Relaxed structures: Fm-3m AgBr(110) on F-43m ZnSe(110)

1 cell of AgBr(110) on 1 of ZnSe(110), with [1-10] along [1-10]; the film is strained by −1.7% and −1.7% in the plane and +2.4% along its normal. The learned potential PET-MAD placed the film on the substrate, for up to three pairs of terminations. DFT then relaxed up to 6 Å on each side of the interface, with the rest of the substrate held and the rest of the film rigid, and the same atoms of each slab alone.

The interface (11 Ag, 11 Br, 10 Se and 10 Zn atoms), relaxed in r2SCAN+rVV10:
42
Lattice="3.9914 0 0 0 5.6447 0 0 0 56" pbc="T T F"
Se 3.988 4.357 7.418
Zn 1.991 3.236 8.05
Zn 0.001 5.633 9.487
Se 1.995 1.408 9.588
Se 0.001 4.252 11.543
Zn 1.997 2.833 11.586
Zn 0 0 13.556
Se 1.996 1.411 13.556
Zn 1.996 2.822 15.552
Se 0 4.234 15.552
Zn 0 0 17.547
Se 1.996 1.411 17.547
Zn 1.996 2.822 19.543
Se 0 4.234 19.543
Zn 0.003 0.011 21.526
Se 1.999 1.417 21.542
Se 0 4.215 23.503
Zn 1.995 2.808 23.564
Zn 0.012 0.102 25.346
Se 2.008 1.496 25.594
Ag 0.078 1.882 27.627
Br 3.983 4.588 27.636
Br 2.062 1.808 29.721
Ag 2.002 4.644 29.7
Ag 0.053 1.77 31.792
Br 0.035 4.596 31.771
Br 2.034 1.777 33.855
Ag 2.034 4.599 33.855
Ag 0.038 1.777 35.933
Br 0.038 4.599 35.933
Br 2.034 1.777 38.011
Ag 2.034 4.599 38.011
Ag 0.038 1.777 40.089
Br 0.038 4.599 40.089
Br 2.034 1.777 42.167
Ag 2.034 4.599 42.167
Ag 0.033 1.788 44.176
Br 0.044 4.611 44.296
Br 2.029 1.791 46.242
Ag 2.048 4.612 46.556
Ag 0.032 1.794 48.157
Br 0.049 4.617 48.56

The strained slab of Fm-3m AgBr(110) alone (11 Ag and 11 Br atoms), relaxed in r2SCAN+rVV10:
22
Lattice="3.9914 0 0 0 5.6447 0 0 0 34.56" pbc="T T F"
Br 0.049 5.021 6.734
Ag 0.041 2.457 7.374
Ag 2.045 4.546 8.693
Br 2.037 1.72 9.101
Br 0.042 4.558 10.996
Ag 0.039 1.73 11.154
Br 2.035 1.746 13.143
Ag 2.035 4.568 13.143
Ag 0.039 1.746 15.221
Br 0.039 4.568 15.221
Br 2.035 1.746 17.299
Ag 2.035 4.568 17.299
Ag 0.039 1.746 19.377
Br 0.039 4.568 19.377
Br 2.035 1.746 21.455
Ag 2.035 4.568 21.455
Ag 0.034 1.756 23.464
Br 0.045 4.58 23.585
Br 2.03 1.76 25.53
Ag 2.049 4.581 25.845
Ag 0.034 1.763 27.445
Br 0.051 4.586 27.849
